Relaxed structures from a DFT study of the reaction HCOOH* → HCO* + OH* on Mo(110) precovered with 8.9 Cl per nm²

They can include metastable forms and reference structures, such as a clean host or a free molecule. Learned potentials proposed many of the starting structures, and made any amorphous part.

A slab (Cl10Mo64), relaxed in rev-vdW-DF2 with the first 32 atoms held:
74
Lattice="10.9074 0 0 -3.6358 10.2836 0 0 0 22.5" pbc="T T F"
Mo 0 0 6
Mo 2.727 0 6
Mo 5.454 0 6
Mo 8.181 0 6
Mo -0.909 2.571 6
Mo 1.818 2.571 6
Mo 4.545 2.571 6
Mo 7.272 2.571 6
Mo -1.818 5.142 6
Mo 0.909 5.142 6
Mo 3.636 5.142 6
Mo 6.363 5.142 6
Mo -2.727 7.713 6
Mo 0 7.713 6
Mo 2.727 7.713 6
Mo 5.454 7.713 6
Mo 0.909 1.285 8.226
Mo 3.636 1.285 8.226
Mo 6.363 1.285 8.226
Mo 9.089 1.285 8.226
Mo 0 3.856 8.226
Mo 2.727 3.856 8.226
Mo 5.454 3.856 8.226
Mo 8.181 3.856 8.226
Mo -0.909 6.427 8.226
Mo 1.818 6.427 8.226
Mo 4.545 6.427 8.226
Mo 7.272 6.427 8.226
Mo -1.818 8.998 8.226
Mo 0.909 8.998 8.226
Mo 3.636 8.998 8.226
Mo 6.363 8.998 8.226
Mo 2.731 0.003 10.423
Mo 4.541 2.573 10.442
Mo 7.281 2.575 10.408
Mo 6.361 5.136 10.423
Mo -1.807 5.156 10.399
Mo -2.726 7.712 10.426
Mo -0.01 7.697 10.399
Mo 1.817 10.274 10.409
Mo 8.181 -0.001 10.501
Mo 1.812 2.573 10.536
Mo 9.991 2.562 10.464
Mo 0.909 5.141 10.45
Mo 3.631 5.147 10.536
Mo 2.733 7.722 10.464
Mo 10.887 0.01 10.553
Mo 5.438 7.728 10.553
Mo 6.367 1.282 12.522
Mo 8.194 3.858 12.517
Mo -0.909 6.427 12.518
Mo 0.909 8.984 12.515
Mo 0.926 1.274 12.647
Mo 4.561 6.414 12.646
Mo 7.313 6.351 12.645
Mo -1.734 8.985 12.645
Mo 6.405 8.968 12.646
Mo 3.643 1.292 12.666
Mo 5.45 3.847 12.665
Mo -0.086 3.883 12.675
Mo 2.713 3.866 12.659
Mo 1.764 6.498 12.675
Mo 9.028 1.316 12.842
Mo 3.584 9.045 12.841
Cl 7.495 2.548 14.542
Cl 7.885 7.922 14.527
Cl 1.912 10.077 14.541
Cl 2.24 0.305 14.576
Cl -0.281 2.213 14.604
Cl 4.001 2.956 14.603
Cl 1.316 4.853 14.55
Cl 5.914 5.5 14.576
Cl 3.272 7.239 14.602
Cl 5.213 9.808 14.655
